Relaxed point defects in Sb3O4F7 (P21/m)

Each is one defect in a periodic cell, named by the atoms that it adds and removes. Nearby atoms may have rearranged, and its site needn't be the most stable one. Unless it was free, the lattice is the bulk crystal's, which may come from another functional.

Sb in place of one O atom (F84O47Sb37, charge +3), loosely relaxed in r2SCAN+rVV10:
168
Lattice="0 -11.7284 0 -13.4061 0 -0.0001 4.4015 0 -14.6257" pbc="T T T"
O -8.192 -4.831 -14.503
O -1.582 -4.866 -14.363
O -1.522 -0.964 -14.366
O -8.278 -8.794 -14.309
O -1.567 -8.77 -14.305
Sb -7.725 -6.804 -14.263
Sb -7.782 -2.887 -14.307
Sb -1.055 -2.931 -14.261
Sb -1.047 -10.716 -14.21
Sb -1.093 -6.815 -14.202
O -8.276 -0.893 -14.221
F 0.789 -10.684 -13.813
F -5.889 -2.791 -13.804
F 0.717 -6.823 -13.717
F 0.745 -2.915 -13.738
F -5.974 -6.772 -13.598
F -6.622 -10.611 -13.219
O 2.647 -8.639 -13.157
F -4.107 -4.713 -13.178
O 2.554 -0.946 -13.182
O 2.786 -4.906 -13.123
F -4.007 -1.156 -13.083
F -4.035 -8.79 -13.025
O -8.444 -6.702 -12.532
F -1.636 -2.903 -12.493
F -1.522 -10.766 -12.419
F -1.625 -6.793 -12.425
O -7.761 -3.049 -12.311
F 0.268 -4.857 -11.916
F 0.362 -8.858 -11.803
F 0.343 -0.891 -11.764
F -6.371 -0.838 -11.675
Sb -5.564 -2.532 -11.553
Sb 2.048 -4.886 -11.37
Sb 2.164 -8.8 -11.319
O 2.576 -2.924 -11.294
Sb 2.158 -0.884 -11.332
O 2.772 -10.715 -11.195
O 2.554 -6.8 -11.136
O -9.253 -1.02 -10.861
O -9.266 -8.721 -10.779
F -2.522 -8.808 -10.726
Sb -8.816 -6.797 -10.663
O -9.321 -4.846 -10.749
F -2.564 -4.837 -10.735
F -2.6 -0.983 -10.734
Sb -8.911 -2.928 -10.642
F -6.998 -6.742 -10.262
Sb -8.653 -10.674 -10.132
F -0.186 -6.84 -9.975
F -7.039 -2.875 -9.997
F -0.15 -10.757 -9.894
F -0.168 -2.866 -9.939
F -4.912 -8.867 -9.568
F 1.617 -4.793 -9.552
F -4.867 -4.659 -9.588
F -4.842 -1.3 -9.626
F 1.706 -8.801 -9.503
F 1.766 -0.973 -9.504
Sb -3.148 -8.789 -8.977
Sb -3.106 -4.877 -8.951
F -9.328 -6.792 -8.862
Sb -3.061 -0.984 -8.924
O -2.665 -10.76 -8.808
O -2.673 -6.828 -8.836
F -9.407 -2.905 -8.847
O -2.619 -2.921 -8.787
F -9.766 -10.742 -8.62
F -7.802 -8.983 -8.335
O -1.18 -8.784 -8.314
O -1.136 -4.882 -8.346
F -7.675 -4.83 -8.298
O -1.137 -0.965 -8.268
F -7.798 -0.81 -8.275
Sb -0.668 -6.842 -8.164
Sb -0.674 -10.721 -8.098
Sb -0.633 -2.938 -8.126
F -5.536 -10.79 -7.612
F -5.427 -6.819 -7.633
F 1.091 -6.817 -7.603
F 1.066 -10.689 -7.486
F -5.458 -2.898 -7.547
F 1.119 -2.929 -7.545
F -3.661 -8.797 -7.179
F -3.649 -4.869 -7.166
F -3.711 -0.957 -7.182
F -10.147 -8.62 -7.06
F -10.13 -4.88 -7.097
F -10.164 -1.104 -7.005
Sb -8.388 -8.768 -6.515
O -7.864 -6.831 -6.455
Sb -8.365 -4.872 -6.549
Sb -8.402 -0.966 -6.465
F -1.419 -10.694 -6.379
F -1.384 -6.785 -6.436
F -1.345 -2.973 -6.394
O -7.896 -2.907 -6.379
O -7.944 -10.73 -6.299
O -6.394 -8.783 -5.983
O -6.376 -4.87 -5.926
O -6.421 -0.956 -5.886
Sb -5.918 -10.731 -5.763
Sb -5.883 -6.822 -5.807
F 0.242 -0.962 -5.772
F 0.283 -8.664 -5.724
F 0.448 -4.896 -5.67
Sb -5.917 -2.919 -5.725
F -10.656 -10.685 -5.35
F -4.127 -10.74 -5.289
F -4.113 -6.835 -5.263
F -4.148 -2.885 -5.172
F -10.789 -6.704 -5.081
F -10.661 -3.03 -5.084
F -8.863 -8.684 -4.704
F -8.809 -4.898 -4.728
F -8.886 -0.986 -4.651
F -1.996 -4.909 -4.49
F -2.033 -8.686 -4.287
F -2.026 -0.971 -4.275
F -6.448 -10.674 -3.98
O 0.334 -10.711 -3.963
F -6.485 -6.85 -4.045
F -6.532 -2.917 -3.968
Sb -0.217 -8.75 -3.922
Sb -0.231 -4.839 -3.929
O 0.302 -2.878 -3.856
Sb -0.201 -0.935 -3.95
O 0.235 -6.796 -3.662
O -11.553 -0.932 -3.586
Sb -11.055 -10.703 -3.529
O -11.574 -8.758 -3.514
O -11.64 -4.84 -3.256
Sb -11.111 -2.889 -3.279
Sb -11.112 -6.793 -3.247
F -9.269 -10.671 -3.023
F -9.307 -6.79 -2.795
F -9.33 -2.88 -2.724
F -7.416 -4.912 -2.119
O -0.797 -4.557 -2.137
F -7.443 -0.877 -2.101
O -0.505 -9.052 -2.049
F -7.496 -8.782 -1.993
O -0.461 -0.786 -2.041
O -11.407 -10.811 -1.631
O -11.67 -2.631 -1.463
F -5.052 -10.704 -1.399
O -11.555 -7.012 -1.413
F -5.071 -6.825 -1.385
F -4.985 -2.935 -1.431
F -3.018 -1.026 -1.055
F -3.02 -8.661 -1.027
F -3.085 -4.896 -0.834
F -9.776 -4.842 -0.838
F -9.716 -0.757 -0.654
F -9.788 -8.966 -0.635
O -0.71 -6.79 -0.374
Sb -1.287 -8.708 -0.34
Sb -7.957 -4.871 -0.349
Sb -1.281 -4.867 -0.344
Sb -7.888 -0.954 -0.305
Sb -1.299 -0.959 -0.339
Sb -7.968 -8.785 -0.2
O -7.465 -2.907 -0.239
O -0.808 -10.715 -0.065
O -7.532 -6.814 -0.093
O -0.763 -2.883 -0.066
Sb -12.223 -10.697 -0.005
O -7.479 -10.749 -0.04

Sb in place of one O atom (F84O47Sb37, charge +5), loosely relaxed in r2SCAN+rVV10:
168
Lattice="0 -11.7284 0 -13.4061 0 -0.0001 4.4015 0 -14.6257" pbc="T T T"
O -1.524 -8.774 -14.35
O -1.542 -4.867 -14.356
O -8.163 -4.86 -14.335
Sb -7.797 -2.924 -14.34
O -1.502 -0.962 -14.303
O -8.242 -0.914 -14.292
Sb -1.003 -10.707 -14.211
O -8.197 -8.879 -14.22
Sb -7.653 -6.858 -14.224
Sb -1.039 -6.818 -14.226
Sb -1.016 -2.942 -14.211
F 0.83 -10.736 -13.777
F -5.869 -6.808 -13.673
F 0.785 -6.844 -13.742
F 0.801 -2.908 -13.726
F -5.928 -2.667 -13.585
F -6.573 -10.97 -13.288
F -3.995 -8.842 -13.05
O 2.71 -8.816 -13.077
F -4.05 -4.775 -13.115
O 2.856 -4.799 -13.066
O 2.763 -0.981 -13.063
F -4.131 -0.961 -13.038
F -1.488 -10.713 -12.423
O -8.247 -6.853 -12.435
F -1.542 -6.811 -12.445
F -1.541 -2.933 -12.434
O -7.95 -2.626 -12.357
Sb -5.997 -1.257 -11.913
F 0.353 -8.791 -11.778
F 0.383 -4.895 -11.846
F 0.324 -0.925 -11.831
Sb 2.142 -8.789 -11.275
Sb 2.159 -4.901 -11.306
Sb 2.101 -0.922 -11.287
O 2.698 -6.838 -11.175
O 2.643 -2.907 -11.175
O 2.641 -10.732 -11.025
F -2.374 -0.978 -10.874
F -2.441 -8.753 -10.775
F -2.462 -4.896 -10.776
O -9.181 -4.84 -10.756
O -9.241 -8.883 -10.677
F -7.319 -10.917 -10.643
Sb -8.719 -6.872 -10.608
Sb -8.847 -2.883 -10.595
O -9.301 -0.89 -10.645
F -6.972 -2.486 -10.158
F -6.953 -6.994 -10.063
F -4.759 -1.047 -10.077
F -0.159 -6.829 -9.902
F -0.124 -2.942 -9.916
Sb -9.011 -10.719 -9.812
F -0.064 -10.737 -9.846
F -4.872 -8.951 -9.729
F -4.869 -4.74 -9.723
F 1.743 -8.709 -9.451
F 1.771 -4.877 -9.487
F 1.673 -1.039 -9.472
Sb -3.143 -8.788 -9.057
Sb -2.994 -0.982 -9.124
Sb -3.137 -4.886 -9.045
O -2.634 -10.762 -8.924
F -9.357 -6.865 -8.852
O -2.635 -2.918 -8.899
O -2.697 -6.837 -8.833
F -9.285 -2.858 -8.79
F -10.187 -10.776 -8.398
F -8.038 -9.406 -8.449
F -7.708 -4.852 -8.4
F -8.049 -0.444 -8.388
O -1.206 -8.79 -8.296
O -1.19 -4.885 -8.316
O -1.147 -0.977 -8.306
Sb -0.715 -10.724 -8.082
Sb -0.719 -6.838 -8.109
Sb -0.673 -2.955 -8.119
F -5.557 -2.906 -7.757
F -5.68 -10.763 -7.736
F -5.429 -6.861 -7.746
F 1.029 -6.832 -7.501
F 1.07 -2.963 -7.505
F -3.907 -0.947 -7.511
F 0.99 -10.709 -7.375
F -3.736 -8.875 -7.282
F -3.723 -4.827 -7.267
F -10.151 -4.89 -7.158
F -10.146 -8.605 -7.041
F -10.192 -1.166 -6.999
O -7.872 -6.875 -6.574
Sb -8.382 -4.89 -6.635
Sb -8.411 -8.797 -6.451
O -7.913 -2.901 -6.499
F -1.523 -10.76 -6.393
F -1.453 -6.805 -6.388
F -1.443 -2.946 -6.413
Sb -8.443 -0.97 -6.45
O -7.999 -10.743 -6.208
O -6.416 -8.809 -6.096
O -6.387 -4.885 -6.068
O -6.454 -0.962 -6.056
Sb -5.895 -10.756 -5.867
Sb -5.869 -6.828 -5.925
Sb -5.901 -2.934 -5.911
F 0.208 -8.739 -5.693
F 0.367 -4.887 -5.665
F 0.207 -1.015 -5.727
F -4.093 -10.857 -5.473
F -10.658 -10.721 -5.385
F -4.11 -6.865 -5.358
F -4.122 -2.794 -5.426
F -10.73 -6.752 -5.066
F -10.721 -3.059 -5.123
F -8.778 -4.918 -4.809
F -8.849 -8.652 -4.646
F -8.884 -1.073 -4.64
F -2.026 -4.894 -4.345
F -6.505 -6.867 -4.176
F -2.048 -1.005 -4.182
F -6.334 -10.705 -4.061
F -2.043 -8.767 -4.127
F -6.461 -2.927 -4.138
O 0.347 -10.751 -3.916
Sb -0.208 -8.796 -3.873
Sb -0.229 -4.89 -3.898
Sb -0.216 -0.976 -3.906
O 0.261 -6.847 -3.711
O 0.276 -2.923 -3.744
Sb -11.033 -10.752 -3.557
O -11.558 -0.978 -3.573
O -11.554 -8.803 -3.51
O -11.618 -4.882 -3.296
Sb -11.097 -2.938 -3.301
Sb -11.103 -6.832 -3.24
F -9.23 -10.741 -3.117
F -9.304 -2.942 -2.807
F -9.322 -6.782 -2.704
F -7.432 -4.849 -2.062
F -7.35 -0.956 -2.138
O -0.385 -9.061 -1.955
F -7.486 -8.803 -2.024
O -0.593 -4.808 -2.032
O -0.44 -0.762 -1.989
O -11.215 -10.857 -1.618
F -4.99 -10.751 -1.394
O -11.663 -7.029 -1.422
F -5.009 -6.82 -1.404
F -4.992 -2.904 -1.392
O -11.516 -2.68 -1.425
F -2.977 -8.704 -0.978
F -3.035 -1.02 -0.961
F -3.045 -4.903 -0.831
F -9.771 -4.766 -0.75
F -9.642 -0.871 -0.684
F -9.765 -8.952 -0.638
Sb -1.258 -8.751 -0.272
Sb -7.945 -4.872 -0.284
Sb -1.261 -4.922 -0.291
Sb -7.809 -0.956 -0.35
Sb -1.302 -0.982 -0.291
Sb -7.935 -8.776 -0.228
O -0.688 -6.847 -0.166
O -0.755 -2.918 -0.161
O -7.437 -10.758 -0.08
Sb -12.229 -10.737 -0.11
O -7.482 -6.821 -0.109
O -7.456 -2.887 -0.113
O -0.808 -10.746 -0.048

Sb in place of one O atom (F84O47Sb37, charge -1), loosely relaxed in r2SCAN+rVV10:
168
Lattice="0 -11.7284 0 -13.4061 0 -0.0001 4.4015 0 -14.6257" pbc="T T T"
O -8.245 -0.973 -14.48
O -8.268 -8.798 -14.399
O -1.549 -8.793 -14.402
O -8.268 -4.885 -14.359
O -1.555 -4.886 -14.447
O -1.549 -0.979 -14.407
Sb -1.098 -10.75 -14.257
Sb -7.791 -10.75 -14.254
Sb -7.794 -6.836 -14.289
Sb -1.079 -6.832 -14.298
Sb -7.792 -2.933 -14.286
Sb -1.078 -2.94 -14.303
F -5.965 -10.747 -13.806
F 0.732 -6.814 -13.814
F 0.734 -2.967 -13.827
F -6 -6.843 -13.739
F -6.009 -2.915 -13.699
F 0.669 -10.743 -13.623
F -4.059 -8.815 -13.23
O 2.707 -8.75 -13.218
F -4.03 -4.883 -13.19
O 2.714 -4.864 -13.191
F -4.055 -0.952 -13.227
O 2.748 -1.036 -13.218
F -1.795 -10.749 -12.54
O -8.306 -6.873 -12.458
F -1.627 -6.806 -12.525
F -1.62 -2.958 -12.528
O -8.359 -2.854 -12.474
O -8.17 -10.798 -12.399
F 0.285 -8.619 -11.959
F 0.295 -1.146 -11.988
F 0.293 -4.888 -11.935
Sb 2.074 -8.791 -11.46
Sb 2.08 -0.984 -11.467
Sb 2.082 -4.886 -11.414
O 2.567 -10.752 -11.319
O 2.549 -6.846 -11.209
O 2.541 -2.927 -11.192
O -9.362 -8.804 -10.767
F -2.593 -8.707 -10.777
O -9.326 -4.886 -10.781
F -2.597 -1.057 -10.779
Sb -8.847 -6.847 -10.656
F -2.618 -4.885 -10.713
Sb -8.851 -2.928 -10.656
O -9.373 -0.973 -10.738
Sb -8.864 -10.754 -10.64
F -0.19 -10.749 -10.601
F -7.076 -6.877 -10.091
F -7.07 -2.917 -10.118
F -7.123 -10.744 -9.994
F -0.188 -6.74 -10.029
F -0.188 -3.031 -10.04
F 1.554 -8.913 -9.635
F 1.658 -4.89 -9.588
F 1.538 -0.857 -9.65
F -4.971 -4.888 -9.466
F -4.865 -8.873 -9.447
F -4.866 -0.9 -9.44
Sb -3.066 -8.823 -8.973
Sb -3.065 -0.943 -8.973
F -9.559 -10.746 -8.891
O -2.507 -10.747 -8.927
F -9.46 -6.853 -8.881
Sb -3.19 -4.883 -8.938
F -9.441 -2.934 -8.873
O -2.705 -6.818 -8.791
O -2.702 -2.948 -8.797
Sb -0.306 -10.747 -8.688
O -1.115 -1.046 -8.459
O -1.12 -8.718 -8.45
O -1.186 -4.883 -8.319
F -7.688 -8.818 -8.193
Sb -0.687 -6.818 -8.217
F -7.658 -4.897 -8.235
Sb -0.683 -2.949 -8.227
F -7.676 -0.961 -8.198
F 1.081 -6.848 -7.657
F 1.084 -2.909 -7.666
F -5.347 -6.88 -7.566
F -5.34 -2.901 -7.561
F -5.338 -10.754 -7.519
F -3.499 -8.858 -7.132
F -3.625 -4.884 -7.101
F -3.49 -0.913 -7.13
F -10.059 -4.887 -7.002
F 1.519 -10.805 -6.907
F -10.056 -8.797 -6.919
F -10.048 -0.996 -6.934
Sb -8.289 -4.891 -6.471
Sb -8.277 -8.797 -6.417
F -1.335 -6.841 -6.434
F -1.327 -2.915 -6.446
Sb -8.271 -0.987 -6.423
O -7.787 -10.756 -6.274
O -7.778 -6.842 -6.326
O -7.774 -2.942 -6.333
F -1.186 -10.756 -6.053
O -6.258 -8.802 -5.862
O -6.251 -4.892 -5.906
O -6.256 -0.981 -5.86
F 0.468 -4.877 -5.798
Sb -5.791 -10.755 -5.708
Sb -5.786 -6.845 -5.748
Sb -5.787 -2.94 -5.745
F 0.333 -8.804 -5.632
F 0.298 -0.977 -5.522
Sb 0.591 -10.744 -5.248
F -3.999 -6.943 -5.214
F -4.003 -2.837 -5.2
F -4.016 -10.751 -5.122
F -10.694 -6.85 -5.106
F -10.726 -2.904 -5.1
F -10.222 -10.775 -4.911
F -8.701 -4.887 -4.656
F -8.628 -8.727 -4.586
F -8.631 -1.066 -4.594
F -1.837 -4.838 -4.545
F -6.313 -6.815 -3.965
Sb -0.043 -4.889 -3.978
F -6.321 -2.968 -3.964
F -6.343 -10.752 -3.928
Sb -1.433 -8.088 -3.906
O 0.234 -6.852 -3.88
Sb -1.454 -1.715 -3.895
O 0.229 -2.931 -3.824
O -11.251 -8.913 -3.445
O -11.519 -4.894 -3.449
O -11.274 -0.858 -3.355
Sb -11.156 -6.981 -3.286
Sb -11.157 -2.79 -3.273
Sb -10.774 -10.746 -3.056
F -2.383 -6.877 -2.757
F -9.361 -6.776 -2.768
F -9.353 -3 -2.79
F -2.351 -2.899 -2.663
F -8.993 -10.753 -2.481
O -0.756 -9.004 -2.288
O -0.78 -0.735 -2.307
F -7.316 -8.723 -2.141
F -7.401 -4.888 -2.138
O -0.526 -4.942 -2.131
F -7.326 -1.054 -2.141
O -11.802 -10.681 -1.477
O -11.759 -6.903 -1.49
F -5.023 -6.865 -1.476
O -11.708 -2.969 -1.472
F -5.028 -2.915 -1.482
F -4.951 -10.751 -1.414
F -3.077 -8.887 -0.894
F -9.734 -8.771 -0.933
F -9.776 -4.885 -0.857
F -3.07 -4.904 -0.935
F -9.74 -1.003 -0.922
F -3.087 -0.882 -0.874
Sb -1.249 -0.964 -0.458
Sb -7.94 -8.789 -0.391
Sb -1.246 -8.804 -0.443
Sb -7.974 -4.887 -0.371
Sb -1.272 -4.884 -0.425
Sb -7.942 -0.983 -0.389
O -7.463 -10.751 -0.287
O -0.777 -2.921 -0.291
O -0.789 -10.75 -0.153
O -7.487 -6.838 -0.221
O -0.791 -6.85 -0.247
O -7.489 -2.934 -0.219

Sb in place of one O atom (F84O47Sb37, charge +2, atomic moments summing to 0.9 μB), loosely relaxed in r2SCAN+rVV10:
168
Lattice="0 -11.7284 0 -13.4061 0 -0.0001 4.4015 0 -14.6257" pbc="T T T"
Sb -7.773 -10.704 -14.577
O -8.212 -4.852 -14.483
O -1.526 -0.956 -14.373
O -8.277 -8.792 -14.308
O -1.571 -8.766 -14.292
Sb -7.739 -6.817 -14.255
O -1.589 -4.86 -14.344
Sb -7.772 -2.905 -14.32
Sb -1.054 -10.714 -14.203
Sb -1.101 -6.811 -14.174
Sb -1.065 -2.921 -14.247
O -8.262 -0.91 -14.229
F 0.775 -10.692 -13.781
F -5.852 -2.786 -13.772
F 0.701 -6.82 -13.658
F 0.729 -2.9 -13.707
F -5.96 -6.795 -13.644
F -6.449 -10.583 -13.247
F -4.111 -4.726 -13.174
O 2.611 -0.964 -13.158
O 2.663 -8.68 -13.138
O 2.788 -4.887 -13.107
F -4.006 -1.106 -13.106
F -4.042 -8.792 -13.045
O -8.382 -6.71 -12.481
F -1.663 -2.889 -12.485
F -1.554 -10.769 -12.419
F -1.657 -6.785 -12.404
O -7.726 -3.089 -12.237
F 0.251 -4.845 -11.897
F 0.349 -8.877 -11.79
F 0.342 -0.89 -11.77
F -6.367 -0.855 -11.676
Sb -5.659 -2.598 -11.563
Sb 2.039 -4.894 -11.363
Sb 2.156 -8.809 -11.313
O 2.574 -2.932 -11.255
Sb 2.158 -0.902 -11.326
O 2.773 -10.728 -11.179
O 2.546 -6.811 -11.13
O -9.257 -1.034 -10.819
F -2.534 -8.808 -10.74
O -9.278 -8.731 -10.75
O -9.337 -4.86 -10.707
F -2.596 -4.815 -10.744
F -2.601 -0.98 -10.729
Sb -8.821 -6.808 -10.632
Sb -8.913 -2.942 -10.586
Sb -8.66 -10.691 -10.178
F -7.015 -6.752 -10.172
F -0.188 -6.843 -9.992
F -0.184 -2.852 -9.955
F -0.165 -10.757 -9.905
F -7.043 -2.847 -9.912
F -4.915 -8.796 -9.575
F -4.888 -4.7 -9.559
F -4.861 -1.208 -9.589
F 1.689 -8.815 -9.496
F 1.589 -4.802 -9.547
F 1.745 -0.967 -9.498
Sb -3.151 -8.777 -8.988
Sb -3.114 -4.87 -8.954
Sb -3.081 -0.969 -8.926
O -2.674 -10.745 -8.813
F -9.359 -6.811 -8.834
O -2.669 -6.819 -8.849
F -9.433 -2.914 -8.796
O -2.635 -2.913 -8.794
F -9.714 -10.75 -8.623
O -1.139 -4.872 -8.366
F -7.769 -8.959 -8.31
O -1.181 -8.777 -8.332
F -7.685 -4.837 -8.286
O -1.148 -0.957 -8.28
F -7.773 -0.832 -8.256
Sb -0.665 -6.833 -8.18
Sb -0.682 -10.718 -8.109
Sb -0.642 -2.925 -8.142
F -5.522 -10.78 -7.614
F -5.427 -6.813 -7.632
F 1.095 -6.811 -7.622
F 1.112 -2.92 -7.567
F 1.06 -10.684 -7.499
F -5.445 -2.889 -7.547
F -3.661 -8.783 -7.188
F -3.639 -4.867 -7.163
F -3.685 -0.95 -7.164
F -10.128 -4.886 -7.076
F -10.138 -8.649 -7.047
F -10.152 -1.085 -6.997
Sb -8.376 -8.768 -6.506
F -1.386 -6.78 -6.456
Sb -8.361 -4.872 -6.532
Sb -8.39 -0.962 -6.456
F -1.428 -10.686 -6.392
O -7.855 -6.828 -6.436
F -1.358 -2.964 -6.414
O -7.885 -2.906 -6.364
O -7.924 -10.729 -6.293
O -6.378 -8.779 -5.968
O -6.364 -4.866 -5.927
O -6.403 -0.955 -5.878
Sb -5.902 -10.729 -5.766
F 0.289 -8.674 -5.76
Sb -5.87 -6.819 -5.806
F 0.252 -0.965 -5.803
F 0.446 -4.887 -5.715
Sb -5.903 -2.917 -5.725
F -10.628 -10.693 -5.342
F -4.11 -10.729 -5.297
F -4.096 -6.828 -5.276
F -4.133 -2.879 -5.178
F -10.739 -6.724 -5.092
F -10.639 -3.015 -5.118
F -8.837 -8.688 -4.692
F -8.788 -4.892 -4.708
F -1.986 -4.883 -4.564
F -8.86 -0.98 -4.64
F -2.034 -8.677 -4.363
F -2.025 -0.965 -4.341
F -6.421 -10.676 -3.978
O 0.328 -10.714 -3.987
Sb -0.223 -8.756 -3.955
F -6.453 -6.835 -4.036
Sb -0.23 -4.845 -3.964
F -6.507 -2.918 -3.963
Sb -0.202 -0.941 -3.977
O 0.302 -2.888 -3.88
O 0.245 -6.802 -3.734
O -11.55 -0.938 -3.594
Sb -11.053 -10.707 -3.519
O -11.576 -8.761 -3.532
Sb -11.117 -6.802 -3.261
O -11.632 -4.847 -3.31
Sb -11.096 -2.898 -3.308
F -9.264 -10.663 -3
F -9.312 -6.792 -2.777
F -9.306 -2.895 -2.762
O -0.834 -4.651 -2.169
O -0.565 -9.006 -2.089
F -7.404 -4.912 -2.113
F -7.425 -0.872 -2.107
O -0.507 -0.838 -2.08
F -7.459 -8.767 -2.004
O -11.492 -10.785 -1.653
O -11.652 -2.695 -1.489
F -5.045 -10.682 -1.39
O -11.617 -6.975 -1.437
F -5.067 -6.812 -1.355
F -4.991 -2.937 -1.417
F -3.057 -8.649 -0.978
F -3.049 -1.004 -1.009
F -3.119 -4.89 -0.791
F -9.775 -4.837 -0.841
F -9.776 -8.952 -0.692
F -9.725 -0.773 -0.704
Sb -1.298 -8.733 -0.343
O -0.747 -6.807 -0.319
Sb -7.96 -4.865 -0.346
Sb -1.296 -4.876 -0.348
Sb -1.298 -0.955 -0.347
Sb -7.899 -0.947 -0.316
Sb -7.967 -8.778 -0.218
O -7.471 -2.902 -0.239
O -7.48 -10.739 -0.066
O -0.808 -10.718 -0.103
O -7.531 -6.81 -0.093
O -0.78 -2.898 -0.108

Sb in place of one O atom (F84O47Sb37, charge +4, atomic moments summing to 0.8 μB), loosely relaxed in r2SCAN+rVV10:
168
Lattice="0 -11.7284 0 -13.4061 0 -0.0001 4.4015 0 -14.6257" pbc="T T T"
O -1.527 -8.759 -14.372
O -8.165 -4.861 -14.323
O -1.55 -4.85 -14.346
Sb -7.774 -2.927 -14.348
O -8.248 -0.935 -14.329
O -1.518 -0.944 -14.328
Sb -1.025 -10.699 -14.224
O -8.189 -8.865 -14.249
Sb -7.655 -6.853 -14.227
Sb -1.047 -6.802 -14.219
Sb -1.036 -2.918 -14.209
F 0.797 -10.724 -13.752
F -5.865 -6.836 -13.676
F 0.768 -6.825 -13.71
F 0.769 -2.884 -13.679
F -5.898 -2.681 -13.646
F -6.492 -11.036 -13.241
F -3.992 -8.824 -13.096
O 2.747 -8.824 -13.084
O 2.838 -4.837 -13.074
F -4.063 -4.747 -13.14
F -4.117 -0.938 -13.128
O 2.783 -0.946 -13.073
F -1.561 -10.703 -12.449
O -8.253 -6.871 -12.433
F -1.58 -6.806 -12.445
F -1.602 -2.893 -12.442
O -7.882 -2.613 -12.311
F 0.336 -8.783 -11.798
F 0.344 -4.885 -11.848
Sb -6.006 -1.449 -11.797
F 0.3 -0.903 -11.831
Sb 2.13 -8.793 -11.295
Sb 2.128 -4.913 -11.323
Sb 2.086 -0.926 -11.306
O 2.679 -6.841 -11.159
O 2.625 -2.917 -11.193
O 2.63 -10.736 -11.03
F -2.472 -8.756 -10.765
F -2.507 -4.867 -10.773
O -9.19 -4.847 -10.754
F -2.53 -0.973 -10.823
O -9.238 -8.87 -10.68
F -7.242 -11.022 -10.629
Sb -8.72 -6.868 -10.604
Sb -8.874 -2.897 -10.555
O -9.316 -0.916 -10.631
F -6.948 -7.004 -10.067
F -6.97 -2.528 -10.073
Sb -8.99 -10.719 -9.855
F -0.111 -10.726 -9.86
F -0.177 -6.825 -9.915
F -0.159 -2.928 -9.931
F -4.851 -1.022 -9.833
F -4.895 -8.944 -9.694
F -4.891 -4.723 -9.69
F 1.716 -8.725 -9.468
F 1.74 -4.866 -9.499
F 1.649 -1.032 -9.486
Sb -3.161 -8.782 -9.04
Sb -3.149 -4.874 -9.028
Sb -3.042 -0.969 -9.032
O -2.656 -10.753 -8.879
O -2.655 -2.908 -8.866
F -9.335 -6.855 -8.834
O -2.708 -6.827 -8.836
F -9.316 -2.893 -8.749
F -7.968 -9.326 -8.398
F -7.678 -4.854 -8.376
F -10.076 -10.792 -8.348
O -1.218 -8.78 -8.297
O -1.198 -4.877 -8.33
O -1.152 -0.967 -8.304
F -7.961 -0.566 -8.326
Sb -0.715 -10.714 -8.084
Sb -0.723 -6.831 -8.12
Sb -0.677 -2.946 -8.127
F -5.62 -10.79 -7.696
F -5.43 -6.863 -7.73
F -5.503 -2.892 -7.718
F 1.026 -6.828 -7.521
F 1.069 -2.975 -7.526
F 1.002 -10.694 -7.408
F -3.738 -8.848 -7.259
F -3.817 -0.951 -7.339
F -3.723 -4.833 -7.244
F -10.123 -4.896 -7.133
F -10.139 -8.622 -7.024
F -10.17 -1.168 -6.97
Sb -8.352 -4.893 -6.611
Sb -8.39 -8.809 -6.472
O -7.853 -6.873 -6.535
O -7.873 -2.914 -6.477
F -1.506 -10.75 -6.389
F -1.462 -6.788 -6.403
F -1.442 -2.941 -6.42
Sb -8.41 -0.981 -6.443
O -7.959 -10.755 -6.206
O -6.392 -8.811 -6.068
O -6.354 -4.893 -6.047
O -6.414 -0.975 -5.997
Sb -5.854 -6.842 -5.902
Sb -5.872 -2.938 -5.876
Sb -5.882 -10.76 -5.833
F 0.264 -1.017 -5.769
F 0.243 -8.729 -5.732
F 0.378 -4.89 -5.702
F -4.079 -10.761 -5.422
F -10.633 -10.739 -5.358
F -4.085 -6.874 -5.362
F -4.096 -2.803 -5.377
F -10.678 -6.766 -5.069
F -10.685 -3.055 -5.142
F -8.75 -4.899 -4.784
F -8.824 -8.687 -4.66
F -8.849 -1.075 -4.631
F -2.006 -4.897 -4.413
F -2.036 -8.772 -4.266
F -2.03 -0.993 -4.348
F -6.454 -6.867 -4.14
F -6.435 -2.962 -4.103
F -6.33 -10.72 -4.029
Sb -0.218 -0.981 -3.956
O 0.339 -10.753 -3.945
Sb -0.214 -8.794 -3.918
Sb -0.216 -4.891 -3.929
O 0.279 -6.846 -3.76
O 0.288 -2.929 -3.804
O -11.559 -0.98 -3.569
Sb -11.044 -10.754 -3.533
O -11.556 -8.804 -3.517
Sb -11.101 -6.839 -3.251
O -11.61 -4.884 -3.337
Sb -11.092 -2.938 -3.325
F -9.246 -10.753 -3.055
F -9.304 -2.925 -2.804
F -9.319 -6.788 -2.703
F -7.322 -0.946 -2.161
F -7.46 -8.759 -2.066
F -7.416 -4.833 -2.084
O -0.658 -4.83 -2.078
O -0.534 -0.84 -2.061
O -0.472 -9.001 -2.023
O -11.372 -10.82 -1.637
O -11.589 -2.768 -1.475
F -4.973 -10.733 -1.4
O -11.678 -6.958 -1.436
F -5.006 -6.78 -1.396
F -4.981 -2.898 -1.384
F -3.016 -8.669 -0.944
F -3.069 -1.033 -0.927
F -3.059 -4.874 -0.809
F -9.766 -4.793 -0.786
F -9.657 -0.887 -0.792
F -9.758 -8.947 -0.698
Sb -7.834 -0.941 -0.383
Sb -7.932 -8.758 -0.273
Sb -1.265 -8.753 -0.302
Sb -7.943 -4.854 -0.308
Sb -1.26 -4.922 -0.306
Sb -1.307 -0.987 -0.321
O -0.692 -6.846 -0.169
O -7.46 -2.877 -0.151
O -7.446 -10.736 -0.143
O -0.784 -10.747 -0.11
O -7.483 -6.802 -0.129
O -0.753 -2.927 -0.136
Sb -12.19 -10.745 -0.014
